Relaxed structures from a DFT study of these cases:
- an O vacancy with added 2 H near the interface of nitrided SiO2 on the polar faces of 4H-SiC
- an O vacancy near the interface of nitrided SiO2 on the polar faces of 4H-SiC

They can include metastable forms and reference structures, such as a clean host or a free molecule. Learned potentials proposed many of the starting structures, and made any amorphous part.

A periodic cell (C83H5N13O61Si122, charge +2), relaxed in r2SCAN:
284
Lattice="11.0972 0 0 -0.4268 11.089 0 -0.4669 -0.38 26.8402" pbc="T T T"
C 7.986 0.686 0.538
C 2.026 2.045 0.715
C 3.285 7.282 0.707
C 0.207 7.94 0.708
C 10.126 2.931 0.8
C 6.341 6.508 0.765
N 5.006 1.364 0.932
C 1.212 5.047 0.869
N 8.376 8.774 0.9
N 5.406 9.553 0.876
N 2.45 10.237 0.947
N 10.544 10.959 0.904
N 7.096 3.596 0.978
N 4.193 4.272 0.979
N 9.25 5.814 1.019
Si 9.729 1.123 1.31
Si 5.027 7.842 1.294
Si 1.993 8.54 1.348
Si 10.046 9.277 1.311
Si 7.104 9.992 1.262
Si 1.577 0.311 1.367
Si 6.681 1.89 1.356
Si 3.758 2.576 1.368
Si 0.762 3.32 1.43
Si 8.776 4.125 1.442
Si 5.842 4.765 1.441
Si 2.943 5.503 1.431
Si 8.049 7.065 1.417
Si 4.14 10.745 1.37
Si -0.159 6.238 1.48
C 9.684 1.119 3.221
C 4.995 7.759 3.212
C 1.994 8.484 3.246
C 10.127 9.226 3.226
C 7.131 10.015 3.196
C 1.58 0.364 3.26
C 6.713 1.841 3.251
C 3.714 2.576 3.268
C 0.747 3.319 3.3
C 8.833 4.073 3.312
C 5.858 4.814 3.311
C 2.883 5.55 3.303
C -0.118 6.272 3.333
C 7.982 7.043 3.294
C 4.144 10.718 3.261
Si 6.279 0.125 3.885
Si 3.289 0.854 3.899
Si 0.302 1.589 3.89
Si 8.409 2.337 3.896
Si 5.429 3.074 3.904
Si 2.455 3.814 3.919
Si 10.55 4.545 3.931
Si 7.559 5.314 3.931
Si 4.585 6.047 3.912
Si 1.593 6.771 3.917
Si 9.692 7.524 3.916
Si 6.702 8.283 3.869
Si 3.713 8.991 3.873
Si 0.724 9.725 3.884
Si 8.839 10.473 3.854
C 6.28 0.119 5.795
C 3.294 0.855 5.8
C 0.304 1.589 5.79
C 8.416 2.332 5.797
C 5.437 3.075 5.8
C 2.451 3.816 5.809
C 10.553 4.55 5.817
C 7.562 5.306 5.818
C 4.585 6.045 5.806
C 1.592 6.772 5.813
C 9.693 7.519 5.809
C 6.7 8.265 5.785
C 3.716 8.986 5.787
C 0.731 9.719 5.788
C 8.84 10.463 5.769
Si 1.586 0.352 6.404
Si 9.694 1.092 6.4
Si 6.711 1.841 6.421
Si 3.732 2.582 6.415
Si 0.74 3.316 6.415
Si 8.838 4.065 6.414
Si 5.857 4.805 6.426
Si 2.881 5.544 6.421
Si -0.123 6.285 6.418
Si 7.985 7.032 6.425
Si 5 7.766 6.423
Si 2.013 8.495 6.427
Si 10.122 9.24 6.418
Si 7.134 9.98 6.412
Si 4.146 10.71 6.417
C 1.591 0.345 8.297
C 9.696 1.085 8.293
C 6.713 1.841 8.324
C 3.739 2.583 8.305
C 0.742 3.315 8.309
C 8.835 4.067 8.298
C 5.855 4.801 8.325
C 2.885 5.541 8.309
C -0.126 6.287 8.307
C 7.99 7.024 8.331
C 5.001 7.758 8.327
C 2.013 8.49 8.337
C 10.126 9.24 8.325
C 7.135 9.974 8.32
C 4.147 10.706 8.327
Si -0.109 -0.125 8.94
Si 7.994 0.608 8.941
Si 5.002 1.345 8.943
Si 2.042 2.06 8.896
Si 10.101 2.817 8.879
Si 7.138 3.572 8.942
Si 1.172 5.073 8.9
Si 9.274 5.781 8.943
Si 6.281 6.525 8.95
Si 8.419 8.751 8.949
Si 4.152 4.306 8.953
Si 3.297 7.258 8.961
Si 0.3 8 8.957
Si 5.43 9.476 8.955
Si 2.438 10.214 8.959
C 10.094 2.812 10.745
C 2.053 2.048 10.77
C 1.175 5.08 10.773
C -0.101 -0.117 10.864
C 7.997 0.611 10.859
C 4.997 1.342 10.852
C 7.146 3.573 10.852
C 4.157 4.306 10.874
C 9.279 5.772 10.864
C 6.287 6.522 10.855
C 3.293 7.247 10.879
C 0.291 7.992 10.883
C 8.425 8.756 10.863
C 5.428 9.465 10.876
C 2.433 10.205 10.886
Si 0.742 3.311 11.173
Si 9.717 1.123 11.444
Si 6.702 1.85 11.44
Si 1.603 0.373 11.507
Si 3.713 2.581 11.471
Si 8.869 4.034 11.456
Si 5.874 4.802 11.486
Si 2.856 5.519 11.498
Si -0.109 6.247 11.496
Si 7.998 7.02 11.451
Si 5 7.728 11.498
Si 2.001 8.468 11.496
Si 10.133 9.257 11.476
Si 7.133 9.977 11.472
Si 4.147 10.704 11.472
C 0.739 3.301 12.905
C 6.667 1.854 13.323
C 8.012 7.03 13.33
C 9.739 1.139 13.391
C 3.697 2.591 13.399
C 8.905 4.013 13.421
C 5.916 4.813 13.413
C 4.99 7.7 13.427
C 1.99 8.451 13.393
C 10.142 9.281 13.42
C 7.133 9.992 13.41
C 4.139 10.685 13.383
C 1.605 0.392 13.517
C 2.838 5.48 13.452
C -0.116 6.22 13.464
Si 0.388 1.816 13.933
Si 8.383 2.31 13.942
Si 2.225 3.718 13.912
Si -0.362 4.356 13.932
Si 3.706 8.947 13.943
Si 8.845 10.514 13.908
Si 6.24 0.134 13.959
Si 3.339 0.87 14.026
Si 5.421 3.119 13.999
Si 7.666 5.308 13.957
Si 9.698 7.539 13.958
Si 6.711 8.225 14.003
Si 4.565 5.949 14.065
Si 1.577 6.699 14.103
Si 0.764 9.716 14.078
C 0.747 3.28 15.234
H 6.724 8.22 15.487
O 7.968 5.423 15.582
O 3.55 8.892 15.577
O 8.985 -0.196 15.712
N 6.303 0.447 15.731
O 3.628 0.965 15.665
O 4.575 5.692 15.715
N 9.542 7.755 15.675
N 5.426 3.108 15.782
N 0.811 9.395 15.83
N 1.632 6.761 15.898
Si 7.858 1.113 15.964
Si 5.024 1.488 16.321
H 0.753 3.26 16.325
Si 2.201 8.384 16.308
Si 8.99 6.32 16.462
H 8.937 10.417 16.526
Si -0.518 8.697 16.665
Si 5.027 4.518 16.752
O 10.35 5.441 16.78
Si 0.629 6.234 17.235
O 9.761 9.74 17.65
O 7.886 1.326 17.694
O 6.149 5.169 17.746
O 8.2 6.834 17.747
O 3.914 3.955 17.827
O 0.04 7.681 17.782
O 2.625 8.349 17.844
O 4.92 1.551 17.94
H 8.186 2.207 17.979
Si 6.854 6.405 18.524
O 5.895 7.717 18.616
O 0.242 0.69 18.723
O 1.175 5.653 18.662
Si 3.973 2.622 18.761
O 2.49 2.002 18.89
O 5.959 10.419 19.121
Si 10 10.498 19.109
Si 7.515 0.447 19.273
O 1.985 10.413 19.255
Si 2.442 8.862 19.351
O 8.925 -0.219 19.478
Si 1.691 0.756 19.484
Si 5.495 8.896 19.651
O 7.419 5.931 19.952
O 3.926 8.885 19.987
O 7.405 1.804 20.09
O 10.134 6.261 20.113
Si 0.682 6.389 20.072
O 1.419 7.863 20.12
O 4.574 2.82 20.231
O -0.481 9.863 20.481
O 8.881 3.93 20.747
Si 8.794 5.573 20.743
O 6.274 8.584 21.008
O 1.38 0.875 21.074
Si 7.886 2.794 21.339
O 1.17 5.661 21.425
Si 5.092 2.657 21.758
Si 0.168 10.708 21.771
O 6.507 3.458 21.857
O 7.62 10.519 22.014
O 5.471 1.125 22.144
O 8.586 6.073 22.245
Si 6.655 9.277 22.407
O 8.623 1.91 22.464
O 10.5 0.127 22.703
O 1.215 9.934 22.727
O 3.958 3.142 22.767
Si 8.946 0.392 22.958
Si 1.278 5.789 23.037
O 5.368 9.848 23.184
O 7.422 8.211 23.292
Si 5.282 0.253 23.51
Si 7.738 6.648 23.48
O 2.349 6.92 23.45
O 1.809 4.376 23.58
O 6.38 5.789 23.655
O 3.707 0.208 23.765
O -0.116 6.145 23.754
Si 3.175 3.688 24.07
Si 2.007 10.373 24.098
O 8.56 0.009 24.489
O 4.579 7.366 24.712
O 6.108 0.87 24.777
O 4.2 4.72 24.772
Si 5.29 5.91 24.838
O 8.624 6.603 24.808
Si 2.977 7.547 24.797
O 2.531 9.079 24.88
O 1.495 0.161 25.063
O 2.666 2.539 25.086
Si 10.099 6.067 25.114
O -0.048 2.191 25.207
O 8.275 2.342 25.334
Si 7.582 0.855 25.505
O 9.925 4.481 25.453
Si 1.424 1.662 25.679
Si 9.725 2.917 25.826
O 2.515 6.729 26.126
O -0.297 7.142 26.138
O 6.131 5.882 26.208
H 0.784 4.679 26.618

A periodic cell (C83H5N13O61Si122, charge +2), relaxed in r2SCAN:
284
Lattice="11.0972 0 0 -0.4268 11.089 0 -0.4669 -0.38 26.8402" pbc="T T T"
C 7.986 0.684 0.544
C 2.022 2.043 0.716
C 3.281 7.28 0.707
C 0.201 7.937 0.702
C 10.122 2.929 0.803
C 6.338 6.506 0.766
N 5.002 1.363 0.933
C 1.208 5.046 0.871
N 8.371 8.772 0.9
N 5.402 9.553 0.878
N 2.446 10.236 0.948
N 10.54 10.957 0.907
N 7.091 3.595 0.98
N 4.189 4.271 0.982
N 9.245 5.812 1.02
Si 9.726 1.122 1.313
Si 5.024 7.841 1.291
Si 1.988 8.539 1.344
Si 10.041 9.276 1.308
Si 7.101 9.993 1.261
Si 1.573 0.31 1.366
Si 6.678 1.888 1.354
Si 3.754 2.574 1.367
Si 0.759 3.318 1.429
Si 8.771 4.123 1.44
Si 5.838 4.764 1.441
Si 2.94 5.502 1.431
Si 8.045 7.064 1.417
Si 4.136 10.745 1.369
Si -0.164 6.237 1.477
C 9.68 1.12 3.224
C 4.99 7.759 3.212
C 1.988 8.484 3.244
C 10.121 9.226 3.226
C 7.126 10.014 3.198
C 1.574 0.364 3.261
C 6.708 1.841 3.252
C 3.709 2.577 3.269
C 0.742 3.319 3.301
C 8.828 4.074 3.312
C 5.853 4.814 3.313
C 2.878 5.55 3.304
C -0.123 6.273 3.331
C 7.977 7.043 3.295
C 4.138 10.719 3.261
Si 6.274 0.125 3.884
Si 3.284 0.855 3.897
Si 0.296 1.59 3.89
Si 8.404 2.338 3.896
Si 5.423 3.074 3.903
Si 2.449 3.814 3.917
Si 10.544 4.546 3.929
Si 7.554 5.314 3.93
Si 4.58 6.048 3.911
Si 1.587 6.772 3.915
Si 9.687 7.524 3.915
Si 6.696 8.283 3.868
Si 3.707 8.991 3.87
Si 0.718 9.725 3.881
Si 8.834 10.473 3.853
C 6.274 0.121 5.795
C 3.287 0.857 5.8
C 0.297 1.591 5.791
C 8.409 2.335 5.798
C 5.43 3.077 5.801
C 2.443 3.817 5.81
C 10.546 4.553 5.817
C 7.556 5.308 5.819
C 4.578 6.047 5.807
C 1.584 6.774 5.813
C 9.687 7.521 5.809
C 6.694 8.267 5.786
C 3.709 8.987 5.786
C 0.724 9.721 5.788
C 8.834 10.465 5.77
Si 1.579 0.355 6.402
Si 9.687 1.095 6.4
Si 6.705 1.843 6.42
Si 3.724 2.584 6.413
Si 0.732 3.318 6.414
Si 8.831 4.067 6.413
Si 5.85 4.807 6.424
Si 2.873 5.546 6.418
Si -0.131 6.287 6.417
Si 7.978 7.034 6.424
Si 4.993 7.768 6.42
Si 2.005 8.497 6.423
Si 10.115 9.243 6.416
Si 7.127 9.983 6.411
Si 4.139 10.712 6.414
C 1.582 0.35 8.295
C 9.687 1.09 8.294
C 6.705 1.845 8.325
C 3.73 2.587 8.303
C 0.731 3.319 8.31
C 8.826 4.071 8.3
C 5.848 4.804 8.326
C 2.876 5.545 8.309
C -0.136 6.29 8.308
C 7.983 7.027 8.333
C 4.994 7.762 8.326
C 2.004 8.494 8.334
C 10.117 9.244 8.326
C 7.128 9.978 8.321
C 4.139 10.71 8.324
Si -0.119 -0.119 8.939
Si 7.985 0.612 8.942
Si 4.994 1.35 8.94
Si 2.031 2.064 8.893
Si 10.09 2.822 8.882
Si 7.131 3.576 8.941
Si 4.143 4.31 8.948
Si 1.162 5.076 8.897
Si 9.266 5.784 8.944
Si 6.273 6.53 8.947
Si 8.411 8.754 8.949
Si 3.288 7.262 8.956
Si 0.292 8.005 8.954
Si 5.421 9.48 8.951
Si 2.428 10.219 8.954
C 4.988 1.35 10.847
C 2.04 2.055 10.767
C 10.081 2.818 10.752
C 1.164 5.085 10.771
C -0.113 -0.109 10.863
C 7.987 0.616 10.86
C 7.137 3.58 10.856
C 4.146 4.312 10.872
C 9.27 5.775 10.873
C 6.28 6.528 10.859
C 3.284 7.253 10.875
C 0.282 7.998 10.881
C 8.416 8.759 10.867
C 5.418 9.471 10.871
C 2.422 10.212 10.879
Si 0.73 3.317 11.171
Si 6.693 1.856 11.445
Si 1.591 0.38 11.501
Si 9.703 1.129 11.455
Si 3.701 2.583 11.463
Si 8.858 4.035 11.467
Si 5.862 4.807 11.475
Si 2.844 5.525 11.489
Si -0.116 6.255 11.495
Si 7.991 7.025 11.451
Si 4.989 7.736 11.491
Si 1.993 8.477 11.489
Si 10.126 9.265 11.473
Si 7.121 9.983 11.472
Si 4.136 10.712 11.465
C 0.723 3.308 12.904
C 6.657 1.865 13.32
C 9.723 1.148 13.394
C 3.68 2.597 13.387
C 5.896 4.819 13.421
C 2.822 5.486 13.439
C 8.007 7.032 13.351
C 4.979 7.707 13.422
C 1.984 8.463 13.387
C 10.134 9.293 13.412
C 7.119 9.997 13.401
C 4.128 10.696 13.369
C 1.593 0.401 13.506
C 8.89 4.015 13.466
C -0.122 6.229 13.469
Si 0.371 1.82 13.931
Si 2.212 3.721 13.905
Si -0.365 4.362 13.942
Si 7.641 5.307 13.903
Si 9.704 7.558 13.95
Si 3.701 8.965 13.933
Si 8.83 10.523 13.92
Si 6.227 0.149 13.957
Si 3.325 0.874 14.019
Si 8.36 2.289 14.017
Si 5.4 3.11 13.988
Si 6.694 8.242 14.002
Si 4.536 5.962 14.051
Si 1.575 6.715 14.095
Si 0.758 9.729 14.069
C 0.746 3.285 15.234
H 6.708 8.218 15.488
O 3.563 8.912 15.568
N 6.269 0.452 15.702
O 3.602 0.971 15.657
O 7.935 5.465 15.663
O 4.524 5.693 15.706
N 9.557 7.801 15.671
O 8.542 10.847 15.673
N 5.373 3.112 15.77
N 0.825 9.419 15.823
N 1.652 6.784 15.888
Si 7.84 1.074 16.066
Si 5.007 1.472 16.318
H 0.749 3.259 16.325
Si 2.215 8.412 16.299
H 7.191 5.271 16.371
Si 9.092 6.411 16.517
H 8.938 10.416 16.496
Si 4.971 4.505 16.724
Si -0.497 8.753 16.678
O 10.388 5.458 16.751
Si 0.674 6.258 17.231
O 6.274 5.224 17.514
O 7.914 1.177 17.661
O 9.78 9.773 17.661
O 8.233 6.866 17.766
O 0.025 7.682 17.767
O 2.611 8.367 17.838
O 4.896 1.56 17.931
O 3.989 4.015 17.919
Si 6.877 6.421 18.527
O 5.895 7.691 18.622
O 0.269 0.709 18.731
O 1.197 5.672 18.654
Si 3.996 2.623 18.798
O 2.5 2.037 18.905
Si 7.577 0.503 19.126
O 6.019 10.411 19.088
Si 9.999 10.541 19.134
O 2.023 10.441 19.259
Si 2.463 8.886 19.354
Si 1.709 0.777 19.497
O 8.943 -0.21 19.556
Si 5.534 8.936 19.637
O 7.422 5.825 19.9
O 3.956 8.89 19.96
O 7.379 1.764 20.095
O 10.137 6.237 20.095
Si 0.687 6.402 20.071
O 1.432 7.874 20.106
O 4.591 2.814 20.26
O -0.435 9.876 20.478
Si 8.806 5.517 20.733
O 8.918 3.89 20.767
O 6.295 8.568 20.994
O 1.409 0.887 21.089
Si 7.905 2.732 21.307
O 1.177 5.672 21.419
Si 5.133 2.644 21.78
Si 0.196 10.712 21.776
O 6.549 3.434 21.865
O 7.657 10.463 22.069
O 5.481 1.107 22.16
O 8.557 6.076 22.206
Si 6.655 9.25 22.408
O 8.641 1.873 22.46
O 10.534 0.113 22.723
O 1.249 9.932 22.725
O 4.001 3.14 22.79
Si 8.974 0.367 22.972
Si 1.287 5.78 23.032
O 5.354 9.822 23.166
O 7.369 8.165 23.314
Si 5.293 0.23 23.513
Si 7.721 6.612 23.468
O 2.353 6.913 23.453
O 1.825 4.362 23.555
O 6.373 5.738 23.661
O -0.11 6.126 23.747
O 3.722 0.206 23.797
Si 3.183 3.677 24.072
Si 2.021 10.367 24.105
O 8.607 0.011 24.52
O 4.584 7.349 24.718
O 6.129 0.832 24.781
O 4.185 4.713 24.802
Si 5.289 5.89 24.844
O 8.623 6.568 24.785
Si 2.983 7.538 24.799
O 2.539 9.07 24.888
O 1.499 0.149 25.07
O 2.658 2.535 25.086
Si 10.1 6.055 25.105
O -0.054 2.176 25.21
O 8.266 2.346 25.343
Si 7.598 0.845 25.507
O 9.938 4.472 25.461
Si 1.42 1.653 25.677
Si 9.722 2.909 25.825
O 2.509 6.724 26.128
O -0.309 7.138 26.132
O 6.137 5.873 26.213
H 0.781 4.676 26.62

A periodic cell (C83H5N13O61Si122, charge +4), relaxed in HSE06:
284
Lattice="11.0972 0 0 -0.4268 11.089 0 -0.4669 -0.38 26.8402" pbc="T T T"
C 7.985 0.68 0.562
C 2.032 2.054 0.726
C 3.291 7.286 0.701
C 0.21 7.936 0.695
C 10.126 2.927 0.812
C 6.34 6.519 0.751
N 5.008 1.371 0.945
C 1.212 5.051 0.876
N 8.375 8.78 0.904
N 5.406 9.558 0.887
N 10.545 10.963 0.909
N 7.101 3.598 0.978
N 4.196 4.279 0.984
N 9.252 5.818 1.023
N 2.453 10.243 0.954
Si 9.735 1.122 1.325
Si 5.027 7.849 1.303
Si 1.994 8.544 1.343
Si 10.048 9.279 1.308
Si 7.101 9.989 1.279
Si 1.58 0.316 1.372
Si 6.677 1.898 1.371
Si 3.764 2.585 1.378
Si 0.766 3.326 1.438
Si 8.777 4.132 1.447
Si 5.845 4.773 1.435
Si 2.947 5.51 1.434
Si 8.049 7.07 1.415
Si 4.14 10.752 1.381
Si -0.158 6.243 1.484
C 9.686 1.127 3.226
C 4.996 7.769 3.214
C 1.996 8.492 3.24
C 10.13 9.234 3.221
C 7.132 10.023 3.202
C 1.581 0.374 3.261
C 6.715 1.851 3.257
C 3.717 2.588 3.272
C 0.748 3.328 3.304
C 8.835 4.082 3.313
C 5.861 4.826 3.306
C 2.885 5.56 3.303
C -0.116 6.283 3.334
C 7.981 7.052 3.29
C 4.145 10.728 3.266
Si 8.842 10.48 3.849
Si 6.279 0.135 3.883
Si 3.291 0.866 3.895
Si 0.304 1.599 3.887
Si 8.412 2.348 3.893
Si 5.431 3.088 3.898
Si 2.457 3.826 3.914
Si 10.551 4.556 3.926
Si 7.56 5.325 3.922
Si 4.587 6.059 3.905
Si 1.595 6.783 3.91
Si 9.693 7.534 3.907
Si 6.702 8.292 3.865
Si 3.712 9.001 3.868
Si 0.726 9.734 3.875
C 6.281 0.135 5.79
C 3.296 0.871 5.795
C 0.305 1.604 5.786
C 8.418 2.348 5.792
C 5.438 3.092 5.794
C 2.453 3.832 5.804
C 10.554 4.566 5.811
C 7.563 5.323 5.809
C 4.586 6.061 5.799
C 1.594 6.789 5.805
C 9.693 7.536 5.799
C 6.7 8.281 5.778
C 3.716 9.002 5.781
C 0.732 9.734 5.779
C 8.841 10.477 5.762
Si 1.588 0.367 6.388
Si 9.696 1.107 6.381
Si 6.712 1.858 6.403
Si 3.733 2.598 6.399
Si 0.743 3.333 6.397
Si 8.838 4.083 6.393
Si 5.857 4.823 6.408
Si 2.882 5.561 6.404
Si -0.121 6.303 6.397
Si 7.984 7.05 6.405
Si 5 7.782 6.407
Si 2.014 8.512 6.412
Si 10.124 9.256 6.4
Si 7.134 9.996 6.395
Si 4.146 10.726 6.402
C 1.593 0.365 8.283
C 9.697 1.106 8.279
C 6.712 1.862 8.313
C 3.741 2.604 8.293
C 0.745 3.337 8.296
C 8.834 4.091 8.284
C 5.855 4.822 8.314
C 2.886 5.563 8.295
C -0.124 6.311 8.287
C 7.987 7.047 8.314
C 5.001 7.778 8.313
C 2.014 8.513 8.323
C 10.127 9.261 8.311
C 7.134 9.994 8.307
C 4.147 10.727 8.316
Si 10.104 2.841 8.84
Si -0.106 -0.104 8.91
Si 7.993 0.627 8.907
Si 5.001 1.365 8.917
Si 2.044 2.079 8.871
Si 7.135 3.595 8.908
Si 4.149 4.328 8.928
Si 1.172 5.099 8.871
Si 9.277 5.813 8.903
Si 6.279 6.549 8.925
Si 3.296 7.28 8.938
Si 0.303 8.024 8.933
Si 8.421 8.773 8.922
Si 5.427 9.494 8.93
Si 2.438 10.235 8.94
C 2.055 2.072 10.747
C 10.096 2.844 10.714
C 1.173 5.112 10.746
C -0.095 -0.093 10.843
C 7.997 0.634 10.836
C 4.994 1.366 10.843
C 7.144 3.599 10.836
C 9.284 5.819 10.831
C 6.286 6.547 10.841
C 8.425 8.783 10.839
C 4.153 4.331 10.856
C 3.29 7.273 10.858
C 0.293 8.023 10.859
C 5.423 9.485 10.851
C 2.434 10.233 10.87
Si 0.751 3.343 11.127
Si 9.725 1.145 11.369
Si 6.696 1.868 11.379
Si 3.708 2.608 11.445
Si 8.878 4.09 11.357
Si 5.862 4.83 11.448
Si 7.996 7.054 11.414
Si 10.134 9.281 11.449
Si 7.126 9.993 11.43
Si 4.147 10.721 11.449
Si 1.608 0.403 11.485
Si 2.851 5.549 11.466
Si -0.101 6.285 11.466
Si 4.991 7.751 11.473
Si 2 8.497 11.47
C 0.743 3.334 12.861
C 6.679 1.877 13.35
C 8.012 7.058 13.313
C 9.743 1.18 13.374
C 3.697 2.618 13.376
C 8.918 4.085 13.383
C 5.902 4.834 13.401
C 2.826 5.508 13.416
C -0.116 6.26 13.442
C 4.979 7.719 13.413
C 1.986 8.489 13.369
C 10.132 9.323 13.376
C 7.126 10.005 13.351
C 4.153 10.715 13.366
C 1.603 0.427 13.493
Si 8.411 2.377 13.56
Si 6.269 0.13 13.927
Si 0.402 1.861 13.901
Si 2.225 3.752 13.871
Si -0.33 4.4 13.895
Si 7.637 5.346 13.851
Si 9.704 7.59 13.927
Si 3.697 8.977 13.928
Si 8.82 10.539 13.896
Si 3.344 0.893 14
Si 5.402 3.142 13.984
Si 4.533 5.972 14.037
Si 6.698 8.254 13.962
Si 0.75 9.751 14.048
Si 1.58 6.744 14.076
C 0.754 3.318 15.187
H 6.723 8.259 15.45
O 3.668 0.97 15.633
O 7.937 5.476 15.611
N 9.519 7.828 15.641
O 3.534 8.929 15.561
O 8.595 10.791 15.574
N 6.323 0.408 15.743
O 4.513 5.651 15.688
N 5.408 3.102 15.761
N 0.789 9.437 15.792
N 1.651 6.803 15.864
Si 7.859 0.438 16.337
Si 5.036 1.492 16.321
H 0.747 3.291 16.275
H 7.211 5.257 16.283
Si 2.17 8.442 16.282
Si 9.082 6.44 16.494
Si 4.962 4.483 16.721
O 10.363 5.463 16.699
Si -0.551 8.801 16.656
Si 0.648 6.266 17.182
O 8.34 1.458 17.429
O 6.246 5.199 17.517
O 8.18 6.858 17.734
O -0.012 7.673 17.696
O 9.824 9.751 17.732
O 2.55 8.457 17.83
O 4.934 1.526 17.93
O 3.991 3.946 17.912
H 7.875 1.769 18.219
Si 6.874 6.352 18.534
O 1.17 5.664 18.605
O 0.245 0.713 18.824
Si 4.014 2.572 18.812
O 5.887 7.604 18.791
O 2.531 1.982 18.997
Si 9.998 10.506 19.142
Si 2.36 8.85 19.372
O 2.009 10.427 19.411
O 8.457 10.767 19.486
Si 1.679 0.764 19.597
O 5.941 10.226 19.662
O 7.442 5.713 19.874
Si 5.388 8.683 19.899
Si 0.653 6.35 20.035
O 10.115 6.163 20.055
O 1.298 7.854 20.068
O 3.811 8.675 20.055
O 7.475 1.61 20.248
Si 7.572 -0.004 20.294
O 4.672 2.751 20.253
O -0.489 9.855 20.517
Si 8.808 5.491 20.742
O 8.924 3.859 20.847
O 1.315 0.88 21.181
O 6.063 8.289 21.306
Si 7.913 2.739 21.4
O 1.158 5.662 21.398
Si 5.131 2.608 21.796
Si 0.141 10.66 21.814
O 6.542 3.412 21.904
O 7.443 10.512 21.895
O 5.523 1.077 22.215
O 8.559 6.141 22.174
O 8.636 1.843 22.534
Si 6.535 9.147 22.567
O 10.392 -0.066 22.733
O 3.982 3.077 22.779
O 1.184 9.91 22.777
Si 8.905 0.346 23.024
Si 1.281 5.771 23.014
O 7.566 8.279 23.366
O 5.377 9.862 23.361
O 1.856 4.364 23.514
Si 7.788 6.663 23.482
O 2.311 6.927 23.45
Si 5.25 0.277 23.614
O 6.4 5.865 23.634
O 3.676 0.2 23.767
O -0.113 6.072 23.752
Si 3.196 3.678 24.059
Si 1.986 10.36 24.134
O 8.362 -0.121 24.446
O 4.564 7.371 24.638
O 4.237 4.718 24.721
Si 5.295 5.932 24.815
O 8.658 6.556 24.799
Si 2.966 7.538 24.79
O 6.046 0.919 24.872
O 2.528 9.07 24.899
O 1.495 0.165 25.092
O 2.669 2.554 25.088
Si 10.127 6.024 25.129
O -0.033 2.177 25.21
O 8.333 2.238 25.313
O 9.918 4.446 25.469
Si 7.538 0.825 25.557
Si 1.439 1.671 25.698
Si 9.743 2.884 25.843
O 2.562 6.72 26.13
O -0.287 7.116 26.143
O 6.103 5.929 26.197
H 0.785 4.677 26.626
